Relaxed surfaces of Ag2PtO3 (Cm)

Miller indices refer to the conventional cell with roughly a = 5.5 Å, b = 9.5 Å, c = 6.6 Å, beta = 107.4°. A slab's termination, or an adsorbate's site, needn't be the most stable one. Unless it was free, the lattice is the bulk crystal's, which may come from another functional.

A (010) slab (12 Ag, 18 O and 6 Pt atoms), relaxed in r2SCAN with the first 12 atoms held:
36
Lattice="5.4946 0 0 -1.9936 6.2571 0 0 0 27.0788" pbc="T T F"
O -0.245 2.02 11.989
Pt 1.572 2.991 11.954
Ag 3.253 6.212 12.14
O 3.227 4.092 12.252
O 0.48 4.092 13.243
Ag 0.506 6.212 13.355
O 2.503 2.02 13.506
Pt 4.319 2.991 13.541
O -0.27 2.053 15.125
O 3.757 4.106 15.125
Ag 1.579 4.174 15.125
Ag -1.93 6.252 15.125
O 0.333 3.482 7.482
Ag 0.388 5.571 7.63
O 2.484 1.399 7.678
Pt 4.216 2.384 7.804
O 2.899 3.869 7.912
Ag 3.217 5.84 8.443
Pt 1.537 2.699 8.847
O -0.03 1.498 9.11
Ag 4.215 3.978 10.24
O 0.952 4.012 10.313
Ag 0.784 6.152 10.448
O 2.546 1.993 10.482
O 2.546 2.016 16.69
Pt 4.333 2.968 16.706
Ag 0.541 6.196 16.766
O 0.495 4.058 17.011
O -0.197 1.863 18.114
Ag 3.282 6.035 18.065
O 3.314 3.951 18.169
Pt 1.576 2.895 18.271
O 2.513 1.745 19.595
Ag 0.567 5.934 19.56
O 0.695 3.876 19.771
Ag 4.329 2.823 20.055

A (010) slab (12 Ag, 18 O and 6 Pt atoms), relaxed in r2SCAN:
36
Lattice="5.4946 0 0 -1.9936 6.2571 0 0 0 27.6718" pbc="T T F"
O 0.253 1.797 6.79
O 2.847 3.992 7.266
Ag 3.465 6.03 7.385
Pt 1.152 3.214 7.534
Ag 4.275 2.699 8.61
O 0.839 4.086 9.219
Ag 0.42 6.116 9.4
O 2.508 1.872 9.527
Ag 5.275 0.023 10.821
O -0.163 2.135 10.807
Pt 1.634 3.115 10.764
O 3.356 4.176 10.768
O 0.523 4.357 11.922
Pt 4.378 3.248 12.249
Ag 2.6 0.208 12.264
O 2.583 2.295 12.349
Ag 0.025 0.27 13.836
O -0.215 2.346 13.836
Ag 1.639 4.326 13.836
O 3.844 4.402 13.836
O 2.583 2.295 15.323
Ag 2.6 0.208 15.407
Pt 4.378 3.248 15.423
O 0.523 4.357 15.75
Ag 5.275 0.023 16.85
O -0.163 2.135 16.864
Pt 1.634 3.115 16.908
O 3.356 4.176 16.904
O 2.508 1.872 18.145
Ag 0.42 6.116 18.271
O 0.839 4.086 18.453
Ag 4.275 2.699 19.062
Pt 1.152 3.214 20.138
Ag 3.465 6.03 20.287
O 2.847 3.992 20.406
O 0.253 1.797 20.881

A (130) slab (16 Ag, 24 O and 8 Pt atoms), relaxed in r2SCAN with the first 20 atoms held:
48
Lattice="6.5671 0 0 2.5021 9.1798 0 0 0 26.6891" pbc="T T F"
Ag 7.377 4.651 11.218
Ag 8.267 8.071 11.216
O 1.999 1.299 11.355
O 2.872 4.388 11.377
O 3.667 7.453 11.413
Pt 4.041 5.702 12.432
Pt 4.875 8.764 12.434
Ag 4.332 2.33 12.623
O 5.421 6.974 13.169
Ag 7.433 6.461 13.611
O 3.606 0.573 13.687
O 4.587 4.222 13.677
Ag 5.709 0.172 13.929
Ag 6.599 3.592 13.927
O 1.999 2.975 14.124
O 2.833 6 14.067
O 3.706 9.089 14.088
Pt 2.373 1.224 15.143
Pt 3.207 4.285 15.145
Ag 5.166 7.032 15.334
Ag 4.962 2.256 7.326
O 4.465 0.409 8.299
O 5.41 4.128 8.306
Ag 7.354 3.364 8.643
Ag 6.475 0.22 8.723
O 2.805 2.772 8.773
O 4.396 8.973 8.842
Ag 4.963 6.915 9.372
Pt 3.197 0.963 9.723
Pt 4.098 4.052 9.78
O 4.595 2.237 10.453
O 5.291 5.228 10.885
O 6.194 8.548 10.894
Ag 6.601 1.805 11.034
O 3.635 2.527 16.023
Ag 5.606 1.983 16.229
O 5.353 8.951 16.445
Ag 6.388 4.786 16.527
O 4.283 5.325 16.46
O 1.043 1.583 16.58
O 1.902 4.557 16.627
Ag 7.527 8.172 16.653
Pt 3.682 9.024 17.516
Pt 2.82 5.918 17.747
O 6.047 0.101 18.211
O 4.033 7.276 18.345
Ag 6.059 6.714 18.59
O 7.94 6 18.895

A (001) slab (8 Ag, 12 O and 4 Pt atoms), relaxed in r2SCAN with the first 8 atoms held:
24
Lattice="5.4946 0 0 -2.7473 4.7541 0 0 0 24.8888" pbc="T T F"
Ag 0.064 0 11.432
Ag 2.499 1.769 11.391
Ag -0.248 2.985 11.391
O 5.225 0 13.489
O 2.503 1.618 13.457
O -0.245 3.136 13.457
Pt 4.319 1.584 14.428
Pt 1.572 3.171 14.428
O 1.533 0 7.31
O -0.911 1.755 7.31
O 1.836 2.999 7.31
Ag 3.573 0 8.073
Pt 0.82 1.584 8.31
Pt 3.567 3.17 8.31
O 5.471 0 9.331
O 2.62 1.63 9.315
O -0.128 3.124 9.315
O 3.663 0 15.493
O 0.518 1.82 15.497
O 3.265 2.934 15.497
Ag 1.565 0 16.378
Ag 4.538 0 17.688
Ag 2.826 2.182 17.693
Ag 0.079 2.573 17.693

A (100) slab (16 Ag, 24 O and 8 Pt atoms), relaxed in r2SCAN with the first 24 atoms held:
48
Lattice="6.5671 0 0 0 9.5082 0 0 0 23.5511" pbc="T T F"
O 3.753 1.882 9.818
O 3.753 7.626 9.818
O 3.606 4.754 10.326
Ag 5.765 1.769 10.486
Pt 2.373 3.171 10.524
Pt 2.373 6.338 10.524
Ag 5.765 7.739 10.486
Ag 5.709 4.754 10.795
Ag 3.498 0 10.89
O 1.165 1.618 11.116
O 1.204 4.754 11.102
O 1.165 7.89 11.116
O 2.919 2.872 12.435
O 2.919 6.636 12.435
O 2.772 0 12.944
Pt 1.539 1.584 13.142
Ag 4.931 2.985 13.103
Ag 4.931 6.523 13.103
Pt 1.539 7.925 13.142
Ag 4.875 0 13.413
Ag 2.663 4.754 13.507
O 0.37 0 13.72
O 0.331 3.136 13.734
O 0.331 6.372 13.734
O 4.517 2.74 7.355
O 4.517 6.769 7.355
O 4.243 0 7.453
Ag 4.189 4.754 7.703
Ag 6.277 0 8.006
Pt 3.112 1.53 7.982
Ag 6.465 2.949 8.043
Ag 6.465 6.559 8.043
Pt 3.112 7.978 7.982
O 1.793 0 8.076
O 1.917 3.108 8.542
O 1.917 6.401 8.542
O 1.904 1.726 15.128
O 1.904 7.782 15.128
Ag 3.903 1.898 15.61
O 2.013 4.754 15.622
Ag 3.903 7.61 15.61
Pt 0.663 3.229 15.694
Pt 0.663 6.279 15.694
Ag 4.101 4.754 15.95
Ag 6.129 0 16.095
O 5.837 2.028 16.309
O 6.156 4.754 16.331
O 5.837 7.48 16.309
